Relaxed point defects in Mg7Al22O40 (Cm)

Each is one defect in a periodic cell, named by the atoms that it adds and removes. Nearby atoms may have rearranged, and its site needn't be the most stable one. Unless it was free, the lattice is the bulk crystal's, which may come from another functional.

One interstitial Mg atom (Al66Mg22O120, charge +2), relaxed in r2SCAN:
208
Lattice="9.8203 0 0.0034 4.9101 8.517 0.0017 -3.3578 0 23.1524" pbc="T T T"
O 4.064 1.269 0.783
O 8.974 1.556 0.784
O 6.745 2.832 0.768
O 8.974 4.108 0.785
O 4.064 4.396 0.781
O 11.655 5.672 0.77
O 4.064 6.948 0.782
O 8.974 7.235 0.784
O 6.745 8.511 0.767
O 1.682 2.832 0.916
O 6.593 5.672 0.915
O 11.502 8.511 0.918
Al 2.501 1.407 1.831
Al 7.41 1.419 1.833
Al 9.859 2.832 1.84
Al 7.41 4.246 1.831
Al 2.5 4.258 1.83
Al 4.949 5.672 1.836
Al 7.41 7.098 1.831
Al 12.32 7.085 1.834
Al 9.86 8.511 1.841
O 8.219 2.832 2.842
O 3.309 5.671 2.841
O 8.22 8.51 2.843
O 5.859 1.258 3.009
O 0.95 1.569 3.006
O 3.136 2.833 3.006
O 10.771 4.096 3.01
O 5.859 4.408 3.005
O 8.046 5.672 3.008
O 5.859 6.936 3.004
O 10.77 7.247 3.01
O 12.957 8.511 3.009
Mg 4.952 2.834 3.566
Mg 9.863 5.671 3.566
Mg 4.952 8.51 3.566
Al 1.677 2.832 4.146
Al 6.583 5.672 4.142
Al 11.498 8.511 4.148
Mg 8.212 2.828 4.731
Mg 3.307 5.672 4.731
Mg 8.213 8.515 4.732
O 7.307 1.258 5.476
O 2.397 1.568 5.474
O 10.025 2.834 5.471
O 2.402 4.1 5.471
O 7.309 4.403 5.469
O 5.12 5.672 5.465
O 7.311 6.941 5.469
O 12.223 7.244 5.474
O 10.026 8.51 5.471
O 4.952 2.834 5.596
O 9.863 5.671 5.601
O 4.953 8.509 5.596
Al 0.849 1.424 6.495
Al 5.759 1.403 6.496
Al 3.299 2.834 6.504
Al 10.679 4.238 6.492
Al 5.761 4.263 6.495
Al 8.201 5.672 6.483
Al 5.762 7.081 6.495
Al 10.68 7.104 6.49
Al 13.12 8.509 6.508
O 9.067 1.32 7.617
O 4.157 1.505 7.614
O 1.661 2.837 7.611
O 4.161 4.168 7.62
O 9.07 4.343 7.625
O 6.582 5.671 7.602
O 9.072 6.999 7.627
O 4.162 7.175 7.619
O 11.48 8.504 7.614
O 6.495 2.832 7.655
O 11.402 5.672 7.659
O 6.495 8.512 7.656
Al 3.325 0.005 8.27
Al 8.235 2.82 8.273
Al 3.339 5.672 8.27
Al 9.836 5.67 8.831
Al 0.108 0 8.912
Al 5.019 2.825 8.913
Al 6.508 0.011 9.436
Al 1.598 2.813 9.434
Al 6.493 5.671 9.424
O 0.658 1.412 9.89
O 5.567 1.412 9.892
O 3.357 2.843 9.944
O 5.564 4.256 9.886
O 10.526 4.315 9.911
O 8.255 5.671 9.934
O 10.524 7.027 9.911
O 5.565 7.086 9.886
O 13.177 8.498 9.949
O 8.309 2.842 9.996
O 3.325 5.67 10.038
O 8.312 8.499 9.995
Al 4.067 1.404 11.112
Al 8.979 1.42 11.113
Al 4.16 4.219 11.127
Al 8.875 4.214 11.098
Mg 11.425 5.67 11.092
Al 4.159 7.121 11.127
Al 8.876 7.127 11.099
O 9.7 5.671 12.105
O 2.544 1.391 12.204
O 7.454 1.433 12.204
O 4.736 2.826 12.16
O -0.111 2.852 12.172
O 7.438 4.242 12.222
O 2.518 4.31 12.192
O 4.798 5.67 12.2
O 2.519 7.03 12.191
O 7.438 7.099 12.223
O 4.735 8.514 12.159
O 9.71 8.49 12.177
Al 6.563 0.021 12.769
Al 1.651 2.803 12.767
Al 6.568 5.67 12.792
Al 7.98 2.826 13.305
Al 7.981 8.514 13.306
Al 3.178 5.67 13.379
Al -0.158 0.009 13.926
Al 4.753 2.816 13.928
Al 9.654 5.67 13.931
O 3.874 1.34 14.485
O -1.037 1.485 14.483
O 1.629 2.837 14.526
O 6.506 2.829 14.51
O 8.782 4.191 14.478
O 3.884 4.315 14.486
O 1.61 5.67 14.488
O 6.527 5.671 14.549
O 3.885 7.027 14.486
O 8.783 7.15 14.479
O 6.505 8.513 14.511
O 11.451 8.504 14.53
Mg -0.082 2.835 15.641
Mg 9.739 8.507 15.645
Al 2.363 1.433 15.686
Al 7.273 1.392 15.687
Al 2.355 4.222 15.689
Al 7.27 4.274 15.691
Mg 4.836 5.671 15.676
Al 2.357 7.118 15.689
Al 7.27 7.068 15.69
O 5.798 1.292 16.747
O 0.886 1.532 16.744
O 3.059 2.832 16.703
O 8.017 2.834 16.695
O 0.883 4.136 16.745
O 3.102 5.671 16.688
O 7.969 5.671 16.709
O 10.705 7.206 16.749
O 3.058 8.51 16.704
O 8.017 8.508 16.695
O 5.799 4.366 16.76
O 5.8 6.976 16.76
Mg 4.875 2.827 17.443
Mg 9.783 5.671 17.446
Mg 4.875 8.515 17.443
Al 1.539 2.832 17.94
Al 11.36 8.51 17.946
Al 6.456 5.671 17.951
Al 8.047 2.833 18.525
Al 3.136 5.67 18.523
Al 8.046 8.51 18.524
O 7.193 1.357 19.078
O 2.282 1.469 19.075
O -0.034 2.831 19.097
O 2.282 4.195 19.075
O 7.194 4.307 19.084
O 4.874 5.67 19.101
O 7.195 7.035 19.083
O 2.283 7.145 19.075
O 9.785 8.509 19.1
O 4.943 2.831 19.339
O 9.853 5.671 19.342
O 4.943 8.51 19.339
Al 0.742 1.383 20.338
Al 5.653 1.442 20.34
Mg 3.23 2.831 20.319
Al 5.652 4.222 20.341
Al 0.743 4.281 20.338
Mg 8.141 5.671 20.325
Al 5.653 7.12 20.341
Al 10.563 7.062 20.342
Mg 3.231 8.51 20.319
O 1.483 2.832 21.208
O 6.393 5.671 21.212
O 11.304 8.51 21.211
O 6.371 2.831 21.446
O 1.462 5.671 21.443
O 6.371 8.51 21.446
O -0.709 1.297 21.512
O 4.201 1.528 21.514
O 4.2 4.134 21.514
O 9.112 4.367 21.516
O 9.112 6.975 21.516
O 4.201 7.207 21.514
Mg 8.173 2.833 22.112
Mg 3.263 5.671 22.109
Mg 8.173 8.51 22.112
Al 4.873 2.832 22.647
Al 9.784 5.671 22.65
Al 4.874 8.511 22.647
Mg 1.577 2.832 23.144
Mg 6.486 5.671 23.148
Mg 1.577 8.51 23.144

One interstitial Mg atom (Al66Mg22O120, charge +1, atomic moments summing to 0.5 μB), relaxed in r2SCAN:
208
Lattice="9.8203 0 0.0034 4.9101 8.517 0.0017 -3.3578 0 23.1524" pbc="T T T"
Mg 9.844 5.671 0.001
O 4.062 1.268 0.775
O 8.972 1.558 0.777
O 6.746 2.832 0.76
O 8.972 4.106 0.777
O 4.062 4.398 0.774
O 11.656 5.672 0.762
O 4.061 6.946 0.774
O 8.972 7.237 0.777
O 6.746 8.511 0.759
O 1.681 2.833 0.906
O 6.592 5.672 0.906
O 11.501 8.511 0.91
Al 2.499 1.408 1.831
Al 7.409 1.419 1.834
Al 9.859 2.832 1.841
Al 7.408 4.247 1.832
Al 2.499 4.258 1.832
Al 4.949 5.672 1.837
Al 7.409 7.097 1.832
Al 12.319 7.086 1.835
Al 9.859 8.511 1.842
O 8.218 2.833 2.839
O 3.308 5.672 2.837
O 8.218 8.511 2.839
O 5.858 1.26 2.994
O 0.948 1.568 2.991
O 3.136 2.833 2.991
O 10.769 4.097 2.995
O 5.857 4.407 2.99
O 8.045 5.672 2.992
O 5.857 6.937 2.99
O 10.769 7.246 2.995
O 12.956 8.511 2.994
Mg 4.951 2.834 3.576
Mg 9.861 5.672 3.575
Mg 4.95 8.511 3.575
Al 1.676 2.832 4.148
Al 6.582 5.672 4.145
Al 11.496 8.512 4.151
Mg 8.211 2.828 4.741
Mg 3.304 5.672 4.74
Mg 8.211 8.516 4.741
O 5.122 5.672 5.447
O 7.304 1.255 5.46
O 2.393 1.572 5.457
O 10.028 2.835 5.453
O 2.398 4.097 5.455
O 7.305 4.406 5.452
O 7.305 6.938 5.452
O 12.217 7.248 5.458
O 10.028 8.51 5.453
O 4.949 2.834 5.584
O 9.857 5.672 5.588
O 4.949 8.51 5.584
Al 0.846 1.423 6.495
Al 5.756 1.404 6.496
Al 3.297 2.835 6.507
Al 10.675 4.24 6.492
Al 5.757 4.262 6.495
Al 8.198 5.672 6.484
Al 5.757 7.082 6.494
Al 10.675 7.104 6.492
Al 13.118 8.509 6.512
O 9.068 1.319 7.611
O 4.157 1.507 7.608
O 1.657 2.837 7.6
O 6.488 2.832 7.646
O 4.162 4.167 7.614
O 9.067 4.344 7.619
O 6.577 5.672 7.589
O 11.389 5.672 7.649
O 9.067 7 7.62
O 4.163 7.177 7.614
O 6.488 8.512 7.647
O 11.477 8.507 7.603
Al 3.318 0.008 8.272
Al 8.228 2.818 8.274
Al 3.331 5.672 8.271
Al 9.833 5.671 8.828
Al 0.112 0 8.91
Al 5.022 2.824 8.911
Al 6.51 0.01 9.433
Al 1.6 2.813 9.431
Al 6.494 5.669 9.416
O 0.657 1.412 9.897
O 5.567 1.411 9.897
O 5.567 4.255 9.89
O 10.519 4.314 9.918
O 8.254 5.67 9.944
O 10.518 7.027 9.92
O 5.567 7.084 9.89
O 3.362 2.842 9.956
O 8.307 2.837 10.004
O 8.307 8.502 10.004
O 13.182 8.496 9.96
O 3.331 5.668 10.05
Al 4.067 1.405 11.107
Al 8.977 1.417 11.108
Al 4.161 4.218 11.123
Al 8.875 4.214 11.093
Mg 11.425 5.669 11.091
Al 4.161 7.121 11.123
Al 8.875 7.126 11.093
O 9.702 5.67 12.116
O 2.548 1.391 12.219
O 7.458 1.432 12.221
O -0.12 2.849 12.191
O 4.737 2.828 12.167
O 7.445 4.24 12.237
O 2.52 4.312 12.207
O 4.798 5.669 12.215
O 2.519 7.026 12.207
O 7.445 7.1 12.237
O 4.737 8.511 12.167
O 9.701 8.491 12.194
Al 6.558 0.018 12.764
Al 1.648 2.805 12.762
Al 6.569 5.67 12.787
Al 7.989 2.825 13.303
Al 7.99 8.515 13.303
Al 3.184 5.67 13.376
Al -0.154 0.007 13.925
Al 4.756 2.816 13.927
Al 9.657 5.67 13.93
O 3.878 1.344 14.501
O -1.032 1.48 14.5
O 1.632 2.837 14.532
O 6.511 2.829 14.523
O 8.787 4.193 14.495
O 3.888 4.313 14.5
O 1.614 5.67 14.506
O 3.888 7.027 14.5
O 8.787 7.148 14.495
O 6.511 8.512 14.523
O 11.453 8.504 14.536
O 6.53 5.671 14.554
Mg -0.079 2.835 15.642
Mg 9.741 8.507 15.646
Al 2.364 1.434 15.682
Al 7.274 1.391 15.684
Al 2.357 4.223 15.686
Al 7.272 4.274 15.687
Mg 4.839 5.67 15.677
Al 2.357 7.117 15.686
Al 7.272 7.067 15.687
O 3.058 2.832 16.713
O 8.019 2.834 16.703
O 3.105 5.67 16.698
O 7.967 5.671 16.719
O 3.057 8.509 16.713
O 8.019 8.509 16.703
O 5.801 1.291 16.754
O 0.89 1.533 16.751
O 0.887 4.134 16.753
O 5.803 4.367 16.767
O 5.803 6.975 16.767
O 10.708 7.207 16.757
Mg 4.877 2.827 17.439
Mg 9.785 5.671 17.441
Mg 4.876 8.515 17.439
Al 1.543 2.831 17.94
Al 6.459 5.671 17.949
Al 11.364 8.51 17.945
Al 8.048 2.833 18.525
Al 3.138 5.67 18.524
Al 8.047 8.509 18.525
O 7.195 1.358 19.083
O 2.284 1.468 19.081
O -0.033 2.832 19.101
O 2.284 4.196 19.081
O 7.196 4.307 19.089
O 4.876 5.671 19.105
O 7.196 7.035 19.089
O 2.284 7.145 19.081
O 9.787 8.51 19.104
O 4.944 2.832 19.337
O 9.853 5.671 19.339
O 4.943 8.51 19.337
Al 0.744 1.384 20.338
Al 5.654 1.441 20.34
Mg 3.231 2.831 20.32
Al 5.654 4.222 20.341
Al 0.744 4.281 20.338
Mg 8.142 5.671 20.326
Al 5.654 7.12 20.341
Al 10.564 7.062 20.341
Mg 3.231 8.511 20.32
O 1.484 2.833 21.211
O 6.393 5.671 21.215
O 11.305 8.51 21.215
O 6.371 2.831 21.443
O 1.462 5.671 21.44
O 6.372 8.511 21.442
O -0.709 1.297 21.508
O 4.202 1.528 21.51
O 4.201 4.135 21.51
O 9.112 4.368 21.512
O 9.112 6.975 21.512
O 4.201 7.207 21.51
Mg 8.173 2.833 22.11
Mg 3.264 5.671 22.108
Mg 8.173 8.51 22.111
Al 4.872 2.832 22.65
Al 4.873 8.511 22.649
Al 9.783 5.672 22.652
Mg 1.576 8.51 23.15
Mg 1.576 2.832 23.15

O in place of one Mg atom (Al66Mg20O121, charge -2), loosely relaxed in r2SCAN:
207
Lattice="9.8203 0 0.0034 4.9101 8.517 0.0017 -3.3578 0 23.1524" pbc="T T T"
O 4.539 6.603 0.367
O 11.726 5.744 0.735
O 13.556 7.741 0.747
O 4.034 1.311 0.805
O 6.756 2.89 0.814
O 9.019 4.187 0.817
O 4.082 4.304 0.784
O 8.982 7.269 0.835
O 1.838 0.038 0.879
O 8.973 1.68 0.92
O 1.698 2.91 0.932
O 6.704 5.63 0.944
O 6.465 0.121 0.979
Al 2.529 4.307 1.828
Al 5.031 5.587 1.829
Al 4.908 0.073 1.903
Al 2.513 1.473 1.87
Al 7.388 1.507 1.904
Al 9.88 2.937 1.885
Al 7.47 4.287 1.879
Al 7.418 7.128 1.867
Al 12.227 7.192 1.877
Mg 0.054 0.124 2.028
O 3.356 5.769 2.749
O 3.336 0.052 2.902
O 8.224 2.956 2.918
O 5.822 6.976 2.908
O 8.036 0.098 3.024
O 0.958 1.64 2.983
O 3.15 2.905 3.035
O 10.804 4.192 3.026
O 5.868 4.446 3.048
O 5.84 1.328 3.076
O 8.045 5.748 3.064
O 10.768 7.293 3.056
Mg 4.949 2.892 3.642
Mg 9.851 5.727 3.639
Al 6.627 0.066 4.191
Al 1.67 2.865 4.163
Al 6.552 5.777 4.162
Mg 3.334 5.785 4.681
Mg 3.264 0.05 4.781
Mg 8.238 2.845 4.793
O 5.109 0.041 5.493
O 7.302 1.309 5.52
O 2.409 1.642 5.491
O 10.055 2.9 5.484
O 2.422 4.18 5.474
O 7.315 4.445 5.496
O 5.119 5.719 5.469
O 7.305 6.98 5.49
O 12.215 7.296 5.491
O 4.962 2.882 5.635
O 9.867 5.722 5.631
O 0.052 0.044 5.696
Al 8.245 0.039 6.522
Al 5.761 1.44 6.54
Al 0.846 1.455 6.503
Al 3.303 2.898 6.534
Al 5.771 4.318 6.523
Al 10.693 4.296 6.525
Al 8.203 5.713 6.534
Al 5.748 7.148 6.506
Al 10.677 7.156 6.532
O 6.579 0.03 7.63
O 4.167 1.543 7.638
O 1.678 2.888 7.618
O 4.17 4.213 7.633
O 9.075 4.382 7.634
O 6.574 5.716 7.624
O 9.075 7.045 7.634
O 1.614 0.039 7.701
O 9.073 1.389 7.656
O 6.502 2.879 7.686
O 11.412 5.714 7.681
O 4.159 7.207 7.653
Al 3.346 0.032 8.318
Al 8.25 2.876 8.321
Al 3.341 5.71 8.313
Al 0.128 0.026 8.947
Al 5.036 2.862 8.953
Al 9.94 5.698 8.95
Al 6.508 0.02 9.464
Al 1.594 2.862 9.456
Al 6.5 5.705 9.461
O 8.268 0.017 9.95
O 0.668 1.444 9.916
O 5.573 1.436 9.909
O 3.358 2.854 9.941
O 5.576 4.281 9.912
O 10.48 4.276 9.908
O 8.265 5.694 9.942
O 5.571 7.119 9.915
O 10.487 7.116 9.911
O 3.391 0.012 10.038
O 8.292 2.857 10.042
O 3.383 5.688 10.035
Al 4.059 1.42 11.118
Al 8.968 1.433 11.119
Al 4.056 4.271 11.116
Al 8.967 4.261 11.119
Al 4.058 7.101 11.115
Al 8.969 7.11 11.117
O -0.182 0.004 12.144
O 4.729 2.841 12.143
O 9.64 5.681 12.142
O 4.782 0 12.214
O 2.531 1.401 12.22
O 7.433 1.432 12.219
O -0.131 2.842 12.214
O 7.439 4.245 12.224
O 2.523 4.267 12.215
O 4.778 5.679 12.214
O 2.529 7.082 12.219
O 7.435 7.106 12.219
Al 1.641 2.831 12.753
Al 6.549 5.674 12.757
Al 11.463 8.513 12.758
Al 7.964 2.834 13.278
Al 3.052 5.671 13.274
Al 7.967 8.507 13.278
Al 4.721 2.821 13.898
Al 9.631 5.664 13.896
Al 4.719 8.503 13.899
O 3.856 1.335 14.492
O -1.057 1.466 14.49
O 1.607 2.813 14.531
O 6.485 2.825 14.509
O 8.766 4.182 14.498
O 3.853 4.299 14.49
O 1.575 5.657 14.504
O 6.511 5.659 14.536
O 3.857 7.016 14.494
O 8.761 7.139 14.496
O 6.483 8.496 14.507
O 11.428 8.5 14.535
Mg -0.1 2.812 15.628
Mg 4.808 5.651 15.631
Mg 9.721 8.495 15.635
Al 2.339 1.411 15.66
Al 7.254 1.372 15.668
Al 2.346 4.204 15.662
Al 7.247 4.257 15.669
Al 7.244 7.048 15.669
Al 2.347 7.099 15.666
O 5.786 1.276 16.746
O 0.867 1.499 16.743
O 3.044 2.797 16.699
O 8 2.818 16.689
O 0.877 4.102 16.738
O 5.771 4.343 16.749
O 3.091 5.642 16.685
O 7.939 5.651 16.706
O 10.696 7.19 16.734
O 3.044 8.493 16.701
O 7.988 8.483 16.685
O 5.771 6.95 16.756
Mg 9.771 5.65 17.398
Mg 4.86 2.799 17.456
Mg 4.849 8.485 17.463
Al 1.539 2.788 17.923
Al 6.426 5.641 17.94
Al 11.35 8.487 17.948
Al 8.038 2.805 18.514
Al 3.131 5.623 18.511
Al 8.032 8.466 18.511
O 2.296 4.128 19.038
O 2.294 7.1 19.035
O 9.753 8.467 19.039
O 7.208 1.332 19.059
O 2.274 1.423 19.071
O -0.038 2.799 19.072
O 7.174 4.273 19.069
O 4.864 5.617 19.105
O 7.174 6.995 19.076
O 9.835 5.613 19.285
O 4.941 2.786 19.361
O 4.947 8.465 19.37
Mg 3.237 2.805 20.344
Al 0.726 4.197 20.267
Mg 8.137 5.61 20.291
Al 10.575 7.008 20.325
Al 0.78 1.312 20.374
Al 5.651 1.391 20.402
Al 5.633 4.19 20.368
Al 5.678 7.101 20.39
Mg 3.207 8.469 20.37
O 11.264 8.449 21.112
O 1.486 2.781 21.191
O 6.406 5.635 21.213
O 1.477 5.525 21.299
O -0.68 1.256 21.52
O 6.363 2.82 21.461
O 4.189 4.136 21.547
O 9.091 4.263 21.47
O 9.113 6.863 21.468
O 6.438 8.468 21.488
O 4.189 1.533 21.56
O 4.233 7.182 21.556
Mg 8.143 2.736 22.153
Mg 3.198 5.704 22.152
Mg 8.348 8.438 22.217
Al -0.008 5.545 22.552
Al 4.902 2.819 22.706
Al 4.839 8.506 22.71
Mg 1.629 2.78 23.13
Mg 6.507 5.73 23.152

O in place of one Al atom (Al65Mg21O121, charge -1), loosely relaxed in r2SCAN:
207
Lattice="9.8203 0 0.0034 4.9101 8.517 0.0017 -3.3578 0 23.1524" pbc="T T T"
Mg 9.853 5.67 0.005
Mg 4.948 8.506 0.045
O 4.075 1.271 0.808
O 8.984 1.56 0.81
O 6.75 2.831 0.781
O 8.981 4.107 0.8
O 4.077 4.384 0.795
O 11.665 5.663 0.784
O 4.076 6.934 0.806
O 8.986 7.231 0.814
O 6.759 8.508 0.811
O 1.69 2.83 0.927
O 6.602 5.67 0.927
O 11.513 8.506 0.911
Al 7.417 1.417 1.837
Al 7.418 4.242 1.843
Al 2.511 4.255 1.842
Al 12.33 7.081 1.839
Al 2.513 1.408 1.855
Al 9.867 2.835 1.858
Al 4.96 5.663 1.854
Al 7.423 7.093 1.858
Al 9.876 8.51 1.854
O 8.225 2.834 2.863
O 3.319 5.664 2.86
O 8.237 8.511 2.872
O 5.874 1.256 3.009
O 0.959 1.571 3.018
O 3.146 2.834 3.015
O 10.778 4.097 3.015
O 5.87 4.406 3.015
O 8.057 5.669 3.017
O 5.869 6.934 3.017
O 10.785 7.246 3.012
O 12.969 8.508 3.009
Mg 4.965 2.83 3.589
Mg 9.875 5.674 3.593
Mg 4.963 8.511 3.594
Al 1.687 2.837 4.172
Al 6.598 5.671 4.173
Al 11.512 8.511 4.169
Mg 8.228 2.837 4.763
Mg 3.319 5.674 4.761
Mg 8.228 8.515 4.77
O 7.322 1.26 5.467
O 2.41 1.575 5.47
O 10.046 2.838 5.465
O 2.41 4.101 5.468
O 7.321 4.412 5.471
O 5.137 5.676 5.463
O 7.32 6.939 5.471
O 12.233 7.251 5.47
O 10.05 8.515 5.461
O 4.969 2.837 5.596
O 9.88 5.677 5.599
O 4.97 8.516 5.599
Al 0.865 1.431 6.521
Al 5.776 1.406 6.52
Al 3.312 2.838 6.528
Al 10.686 4.246 6.524
Al 5.775 4.269 6.522
Al 8.223 5.677 6.531
Al 5.776 7.084 6.523
Al 10.686 7.108 6.522
Al 13.133 8.516 6.531
O 6.59 -0.001 7.602
O 9.082 1.34 7.6
O 4.173 1.499 7.597
O 1.681 2.839 7.603
O 6.512 2.839 7.648
O 4.173 4.179 7.598
O 9.083 4.339 7.601
O 6.591 5.678 7.605
O 9.083 7.018 7.6
O 4.173 7.177 7.599
O 1.602 0 7.65
O 11.422 5.678 7.651
Al 3.353 0.001 8.301
Al 8.262 2.839 8.302
Al 3.352 5.679 8.3
Al 0.132 0.003 8.951
Al 5.043 2.842 8.951
Al 9.953 5.679 8.955
Al 6.515 0.002 9.462
Al 1.607 2.841 9.461
Al 6.517 5.682 9.464
O 8.275 0.004 9.908
O 0.664 1.429 9.878
O 5.579 1.418 9.88
O 3.37 2.843 9.909
O 5.577 4.268 9.879
O 10.488 4.255 9.884
O 8.28 5.681 9.913
O 5.577 7.096 9.881
O 10.488 7.104 9.883
O 3.391 0.004 10.012
O 8.294 2.843 10.014
O 3.386 5.683 10.011
Al 4.061 1.418 11.114
Al 8.961 1.433 11.114
Al 4.058 4.273 11.112
Al 8.966 4.256 11.116
Al 4.052 7.095 11.111
Al 8.97 7.109 11.117
O -0.195 0.006 12.11
O 4.733 2.85 12.115
O 9.641 5.681 12.123
O 4.784 0.005 12.187
O 2.522 1.418 12.185
O 7.425 1.439 12.197
O 9.688 2.844 12.189
O 2.522 4.278 12.191
O 7.428 4.254 12.194
O 4.78 5.686 12.188
O 2.517 7.092 12.195
O 7.434 7.114 12.192
Al 1.637 2.847 12.742
Al 6.547 0.007 12.76
Al 6.548 5.688 12.753
Al 3.037 0.009 13.27
Al 7.941 2.847 13.273
Al 3.037 5.687 13.27
Al -0.214 0.008 13.873
Al 4.718 2.852 13.878
Al 9.623 5.689 13.888
O 1.529 0.014 14.439
O 6.519 0.009 14.535
O 3.848 1.381 14.45
O -1.071 1.497 14.47
O 1.585 2.863 14.516
O 6.474 2.853 14.496
O 8.743 4.212 14.472
O 3.838 4.328 14.471
O 1.565 5.685 14.491
O 6.498 5.682 14.527
O 3.842 7.037 14.474
O 8.755 7.166 14.467
Al 2.311 1.467 15.628
Mg -0.124 2.872 15.603
Mg 4.795 5.668 15.62
Mg 4.806 0.017 15.652
Al 7.266 1.392 15.681
Al 2.318 4.26 15.651
Al 7.229 4.286 15.665
Al 2.355 7.141 15.678
Al 7.225 7.087 15.656
O 3.033 0.041 16.494
O -1.833 0.006 16.715
O 0.833 1.585 16.727
O 2.997 2.861 16.699
O 7.998 2.859 16.685
O 0.83 4.196 16.735
O 3.083 5.669 16.684
O 7.913 5.684 16.707
O 5.752 6.956 16.742
O 5.812 1.303 16.758
O 5.752 4.351 16.753
O 10.717 7.232 16.752
Mg 4.817 2.78 17.435
Mg 9.719 5.766 17.445
Mg 0.027 0.007 17.468
Al 1.471 2.887 17.874
Al 6.406 5.667 17.921
Al 6.454 -0.001 17.971
O 2.45 0.109 18.371
Al 8.043 2.851 18.502
Al 3.132 5.637 18.501
O 2.203 1.423 19.086
O 7.276 1.385 19.113
O -0.04 2.847 19.105
O 2.28 4.142 19.066
O 7.191 4.32 19.085
O 4.844 5.613 19.124
O 2.357 7.1 19.107
O 7.053 6.969 19.171
O 10.052 8.502 19.225
O 4.954 2.813 19.341
O 9.865 5.661 19.346
O 4.904 8.506 19.384
Al 5.665 1.373 20.313
Mg 3.259 2.788 20.309
Al 5.653 4.205 20.324
Al 0.748 4.277 20.321
Mg 8.151 5.694 20.319
Al 10.572 7.108 20.311
Mg 3.215 8.494 20.341
Al 0.678 1.37 20.363
Al 5.621 7.104 20.363
O 1.494 2.8 21.184
O 6.387 5.648 21.235
O 11.364 8.496 21.314
O 4.213 1.521 21.536
O 6.365 2.83 21.456
O 4.191 4.119 21.522
O 9.12 4.351 21.524
O 1.466 5.641 21.452
O 9.128 6.956 21.54
O 6.349 8.511 21.483
O -0.719 1.295 21.564
O 4.205 7.197 21.562
Mg 8.153 2.834 22.111
Mg 3.258 5.659 22.106
Mg 8.177 8.496 22.059
Al 4.886 2.822 22.637
Al -0.016 5.662 22.636
Al 4.875 8.504 22.672
Mg 1.586 2.821 23.128
